Relaxed structures from a DFT study of these cases:
- N in place of one W atom 1.2 Å below the Si-terminated tetragonal WSi2(112) surface
- N in place of one W atom 3.1 Å below the Si-terminated tetragonal WSi2(112) surface
- N in place of one W atom 5.1 Å below the Si-terminated tetragonal WSi2(112) surface

They can include metastable forms, forms that only their symmetry keeps from distorting, and reference structures, such as a clean host or a free molecule. Many lattices were held, and may come from another functional. Learned potentials proposed many of the starting structures, and made any amorphous part.

A slab (1 N, 48 Si and 19 W atoms), relaxed in rev-vdW-DF2 with the first 20 atoms held:
68
Lattice="9.1245 0 0 -4.5622 9.0855 0 0 0 24" pbc="T T F"
Si 2.281 3.577 5.5
Si 6.843 3.577 5.5
Si -2.281 8.12 5.5
Si 2.281 8.12 5.5
Si 0 2.423 6.17
Si 4.562 2.423 6.17
Si 0 6.966 6.17
Si 4.562 6.966 6.17
W 2.281 1.302 6.821
W 6.843 1.302 6.821
W -2.281 5.844 6.821
W 2.281 5.844 6.821
Si 0 0.18 7.473
Si 4.562 0.18 7.473
Si 0 4.723 7.473
Si 4.562 4.723 7.473
Si 2.281 3.569 8.143
Si 6.843 3.569 8.143
Si -2.281 8.111 8.143
Si 2.281 8.111 8.143
W -0.006 2.438 8.822
W 4.569 2.44 8.816
W -0.001 6.982 8.807
W 4.563 6.981 8.818
Si 2.281 1.303 9.416
Si 6.841 1.3 9.42
Si -2.283 5.845 9.418
Si 2.283 5.843 9.436
Si 0.007 0.151 10.114
Si 4.56 0.158 10.109
Si 0.005 4.7 10.104
Si 4.555 4.7 10.131
W 2.283 3.567 10.761
W 6.834 3.571 10.791
W -2.276 8.118 10.769
W 2.283 8.106 10.751
Si 0.006 2.433 11.447
Si 0 6.969 11.436
Si 4.55 2.444 11.452
Si 4.559 6.976 11.465
Si 2.276 1.314 12.094
Si 6.856 1.311 12.115
Si -2.292 5.847 12.116
Si 2.277 5.819 12.146
W 4.567 0.158 12.749
W -0.005 4.696 12.703
W 0.007 0.131 12.771
W 4.54 4.705 12.802
Si 2.296 8.161 13.218
Si 2.217 3.598 13.425
Si 6.85 3.556 13.382
Si -2.223 8.1 13.352
Si 4.542 2.423 14.122
Si -0.01 2.437 14.159
Si 0.019 6.887 14.161
Si 4.627 6.988 14.302
W 2.271 1.287 14.63
W 6.843 1.256 14.679
W -2.182 5.783 14.669
Si 3.591 4.828 15.222
Si 0.028 4.612 15.338
Si 4.539 0.331 15.39
Si 1.973 7.558 15.411
Si 0.008 0.335 15.459
N 3.38 6.529 15.582
Si 6.662 3.514 15.825
Si -2.564 7.995 15.783
Si 2.016 3.325 16.097

A slab (1 N, 48 Si and 19 W atoms), relaxed in rev-vdW-DF2 with the first 20 atoms held:
68
Lattice="9.1245 0 0 -4.5622 9.0855 0 0 0 24" pbc="T T F"
Si 2.281 3.577 5.5
Si 6.843 3.577 5.5
Si -2.281 8.12 5.5
Si 2.281 8.12 5.5
Si 0 2.423 6.17
Si 4.562 2.423 6.17
Si 0 6.966 6.17
Si 4.562 6.966 6.17
W 2.281 1.302 6.821
W 6.843 1.302 6.821
W -2.281 5.844 6.821
W 2.281 5.844 6.821
Si 0 0.18 7.473
Si 4.562 0.18 7.473
Si 0 4.723 7.473
Si 4.562 4.723 7.473
Si 2.281 3.569 8.143
Si 6.843 3.569 8.143
Si -2.281 8.111 8.143
Si 2.281 8.111 8.143
W 0 2.428 8.787
W 4.562 2.444 8.843
W 0 6.981 8.811
W 4.561 6.982 8.804
Si 2.281 1.295 9.422
Si 6.842 1.295 9.421
Si -2.278 5.84 9.413
Si 2.277 5.84 9.414
Si -0.001 0.14 10.105
Si 4.563 0.148 10.121
Si 4.563 4.711 10.128
Si 0 4.711 10.211
W 2.261 3.566 10.778
W 6.863 3.566 10.777
W -2.275 8.109 10.768
W 2.274 8.109 10.769
Si -0.001 2.386 11.312
Si 4.561 6.98 11.439
Si 4.561 2.484 11.489
Si -0.002 6.964 11.453
Si 2.287 1.331 12.138
Si 6.836 1.331 12.138
Si -2.297 5.823 12.104
Si 2.299 5.823 12.106
W -0.002 0.18 12.744
W 4.561 0.155 12.717
W 4.562 4.757 12.734
Si -1.797 3.729 13.257
Si 1.793 3.731 13.256
Si -2.299 8.085 13.345
Si 2.293 8.085 13.348
N -0.001 3.69 13.786
Si 4.562 2.437 14.099
Si 4.561 6.987 14.111
Si -0.002 7.083 14.174
Si 0 2.063 14.49
W 2.305 1.199 14.681
W 6.819 1.201 14.684
W -2.323 5.832 14.654
W 2.321 5.832 14.659
Si -0.002 4.92 15.175
Si 4.559 0.146 15.344
Si 4.562 4.864 15.389
Si 4.554 9.006 15.452
Si 2.594 3.45 15.583
Si 6.529 3.453 15.588
Si -2.204 8.015 15.92
Si 2.174 8.013 15.928

A slab (1 N, 48 Si and 19 W atoms), relaxed in rev-vdW-DF2 with the first 20 atoms held:
68
Lattice="9.1245 0 0 -4.5622 9.0855 0 0 0 24" pbc="T T F"
Si 2.281 3.577 5.5
Si 6.843 3.577 5.5
Si -2.281 8.12 5.5
Si 2.281 8.12 5.5
Si 0 2.423 6.17
Si 4.562 2.423 6.17
Si 0 6.966 6.17
Si 4.562 6.966 6.17
W 2.281 1.302 6.821
W 6.843 1.302 6.821
W -2.281 5.844 6.821
W 2.281 5.844 6.821
Si 0 0.18 7.473
Si 4.562 0.18 7.473
Si 0 4.723 7.473
Si 4.562 4.723 7.473
Si 2.281 3.569 8.143
Si 6.843 3.569 8.143
Si -2.281 8.111 8.143
Si 2.281 8.111 8.143
W 0.005 2.437 8.774
W 4.558 2.432 8.815
W 0.003 6.977 8.809
W 4.561 6.993 8.795
Si 2.269 1.301 9.431
Si 6.86 1.297 9.43
Si -2.288 5.839 9.412
Si 2.29 5.837 9.417
Si 4.567 0.144 10.12
Si 0.002 0.179 10.128
Si 4.569 4.716 10.107
Si 0.001 4.695 10.18
W 2.303 3.56 10.75
W 6.816 3.557 10.707
W -2.272 8.101 10.761
W 2.285 8.1 10.762
Si 4.581 2.424 11.472
Si 0.009 6.973 11.46
Si 4.564 6.973 11.456
Si 0.022 2.638 11.627
Si 2.253 1.296 12.102
Si 6.866 1.299 12.113
Si -2.18 5.797 12.098
Si 2.197 5.765 12.103
W 0.002 0.139 12.732
W 4.574 0.121 12.732
W 4.605 4.709 12.693
N -0.268 3.51 13.235
Si 2.503 3.518 13.325
Si 6.942 3.538 13.291
Si -2.28 8.078 13.349
Si 2.286 8.065 13.345
Si 4.574 6.94 14.133
Si 0.001 7.133 14.349
Si 4.6 2.506 14.379
Si -0.015 2.235 14.518
Si 0.006 4.738 14.518
W 2.326 5.784 14.631
W 2.293 1.244 14.664
W 6.837 1.21 14.704
W -2.297 5.799 14.659
Si 4.553 0.223 15.392
Si 4.569 4.72 15.365
Si 4.56 9.076 15.372
Si 1.821 3.513 15.768
Si 7.029 3.521 15.808
Si -2.291 8.001 15.882
Si 2.213 7.968 15.881

A slab (1 N, 48 Si and 19 W atoms), relaxed in rev-vdW-DF2 with the first 20 atoms held:
68
Lattice="9.1245 0 0 -4.5622 9.0855 0 0 0 24" pbc="T T F"
Si 2.281 3.577 5.5
Si 6.843 3.577 5.5
Si -2.281 8.12 5.5
Si 2.281 8.12 5.5
Si 0 2.423 6.17
Si 4.562 2.423 6.17
Si 0 6.966 6.17
Si 4.562 6.966 6.17
W 2.281 1.302 6.821
W 6.843 1.302 6.821
W -2.281 5.844 6.821
W 2.281 5.844 6.821
Si 0 0.18 7.473
Si 4.562 0.18 7.473
Si 0 4.723 7.473
Si 4.562 4.723 7.473
Si 2.281 3.569 8.143
Si 6.843 3.569 8.143
Si -2.281 8.111 8.143
Si 2.281 8.111 8.143
W 0 2.42 8.787
W 4.569 2.445 8.822
W -0.004 6.983 8.829
W 4.558 6.98 8.814
Si 2.274 1.29 9.409
Si 6.854 1.299 9.409
Si -2.258 5.826 9.412
Si 2.256 5.827 9.433
Si -0.007 0.166 10.107
Si 4.569 0.206 10.085
Si 4.553 4.711 10.104
Si 0.009 4.724 10.345
W 2.314 3.52 10.74
W 6.836 3.562 10.762
W -2.301 8.098 10.77
W 2.296 8.122 10.76
Si 0.005 2.452 11.407
Si 4.536 6.985 11.44
Si -0.038 7.193 11.414
Si 4.565 2.437 11.474
Si 2.288 1.286 12.088
Si 6.835 1.293 12.092
N 0.256 5.571 12.051
Si -2.382 5.829 12.074
Si 2.182 5.806 12.089
W -0.004 0.209 12.729
W 4.544 4.713 12.72
W 4.562 0.171 12.76
Si 2.367 3.544 13.314
Si 6.748 3.568 13.297
Si 2.233 8.07 13.341
Si -2.241 8.092 13.361
Si 0.001 4.888 13.745
Si 0 2.376 14.196
Si 4.556 6.997 14.183
Si 4.567 2.528 14.296
W -2.317 5.814 14.604
Si -0.005 7.189 14.585
W 2.273 1.294 14.654
W 6.849 1.291 14.65
W 2.326 5.81 14.654
Si 0.005 0.162 15.328
Si 4.559 0.321 15.424
Si 4.571 4.701 15.365
Si 2.141 3.557 15.793
Si 7.004 3.571 15.771
Si -2.391 8.028 15.899
Si 2.386 8.043 15.87

A slab (1 N, 48 Si and 19 W atoms), relaxed in rev-vdW-DF2 with the first 20 atoms held:
68
Lattice="9.1245 0 0 -4.5622 9.0855 0 0 0 24" pbc="T T F"
Si 2.281 3.577 5.5
Si 6.843 3.577 5.5
Si -2.281 8.12 5.5
Si 2.281 8.12 5.5
Si 0 2.423 6.17
Si 4.562 2.423 6.17
Si 0 6.966 6.17
Si 4.562 6.966 6.17
W 2.281 1.302 6.821
W 6.843 1.302 6.821
W -2.281 5.844 6.821
W 2.281 5.844 6.821
Si 0 0.18 7.473
Si 4.562 0.18 7.473
Si 0 4.723 7.473
Si 4.562 4.723 7.473
Si 2.281 3.569 8.143
Si 6.843 3.569 8.143
Si -2.281 8.111 8.143
Si 2.281 8.111 8.143
W -0.002 2.422 8.806
W 4.573 2.421 8.808
W -0.023 6.973 8.75
W 4.579 6.973 8.788
Si 2.28 1.268 9.409
Si 6.85 1.279 9.415
Si -2.267 5.833 9.424
Si 2.284 6.033 9.574
Si 4.656 0.112 10.11
Si 9.036 0.084 10.122
Si 0.034 4.713 10.109
Si 4.531 4.701 10.094
W 2.283 3.529 10.746
W 6.85 3.544 10.739
W -2.25 8.096 10.743
N 2.031 7.011 11.285
Si 0.01 2.407 11.439
Si 4.563 2.418 11.445
Si 0.13 6.999 11.413
Si 4.667 6.992 11.429
Si 2.287 1.248 12.057
Si 6.843 1.283 12.082
Si -2.247 5.817 12.088
Si 2.296 5.553 12.223
W 0.009 0.13 12.714
W 4.557 0.165 12.748
W -0.025 4.642 12.745
W 4.586 4.682 12.716
Si 2.298 8.065 12.804
Si 6.854 3.514 13.315
Si -2.256 8.051 13.319
Si 2.275 3.418 13.368
Si 4.566 2.438 14.23
Si 0.004 6.944 14.169
Si 4.514 6.966 14.231
Si -0.015 2.444 14.251
W 2.285 1.207 14.646
W 6.853 1.275 14.656
W 2.292 5.703 14.664
W -2.273 5.771 14.659
Si -0.078 0.158 15.343
Si 4.542 0.191 15.388
Si -0.032 4.686 15.377
Si 4.544 4.684 15.357
Si 2.02 7.977 15.476
Si 6.67 3.438 15.81
Si -2.546 7.964 15.794
Si 2.095 3.419 15.862

A slab (1 N, 48 Si and 19 W atoms), relaxed in rev-vdW-DF2 with the first 20 atoms held:
68
Lattice="9.1245 0 0 -4.5622 9.0855 0 0 0 24" pbc="T T F"
Si 2.281 3.577 5.5
Si 6.843 3.577 5.5
Si -2.281 8.12 5.5
Si 2.281 8.12 5.5
Si 0 2.423 6.17
Si 4.562 2.423 6.17
Si 0 6.966 6.17
Si 4.562 6.966 6.17
W 2.281 1.302 6.821
W 6.843 1.302 6.821
W -2.281 5.844 6.821
W 2.281 5.844 6.821
Si 0 0.18 7.473
Si 4.562 0.18 7.473
Si 0 4.723 7.473
Si 4.562 4.723 7.473
Si 2.281 3.569 8.143
Si 6.843 3.569 8.143
Si -2.281 8.111 8.143
Si 2.281 8.111 8.143
W 0.013 2.422 8.809
W 4.548 2.422 8.811
W 0.005 6.968 8.794
W 4.556 6.968 8.793
Si 6.843 1.503 9.302
Si 2.28 1.246 9.43
Si -2.282 5.849 9.429
Si 2.281 5.909 9.448
Si 0.009 4.692 10.1
Si 4.555 4.692 10.099
Si 4.858 0.031 10.183
Si 8.83 0.03 10.184
N 6.843 0.162 10.432
W 2.28 3.557 10.75
W 6.843 3.594 10.758
W -2.284 8.067 10.771
Si -0.006 2.389 11.44
Si 4.572 2.387 11.438
Si 0.011 6.996 11.445
Si 4.551 6.994 11.442
Si 6.844 1.22 12.002
Si 2.278 1.252 12.059
Si -2.283 5.83 12.097
Si 2.28 5.812 12.075
W 0.007 4.685 12.723
W 4.551 4.682 12.719
W 0.037 0.138 12.787
W 4.52 0.139 12.787
Si 2.282 8.022 13.179
Si 2.284 3.518 13.307
Si 6.85 3.516 13.305
Si -2.276 8.046 13.335
Si -0.022 2.427 14.201
Si 4.546 2.429 14.199
Si -0.032 6.953 14.235
Si 4.542 6.957 14.237
W 2.283 1.225 14.65
W 6.844 1.233 14.602
W 2.283 5.744 14.644
W -2.284 5.748 14.67
Si -0.066 0.176 15.405
Si 4.53 0.182 15.409
Si -0.045 4.691 15.357
Si 4.516 4.683 15.351
Si 2.025 7.968 15.685
Si 2.038 3.43 15.792
Si 6.594 3.391 15.777
Si -2.568 7.965 15.805
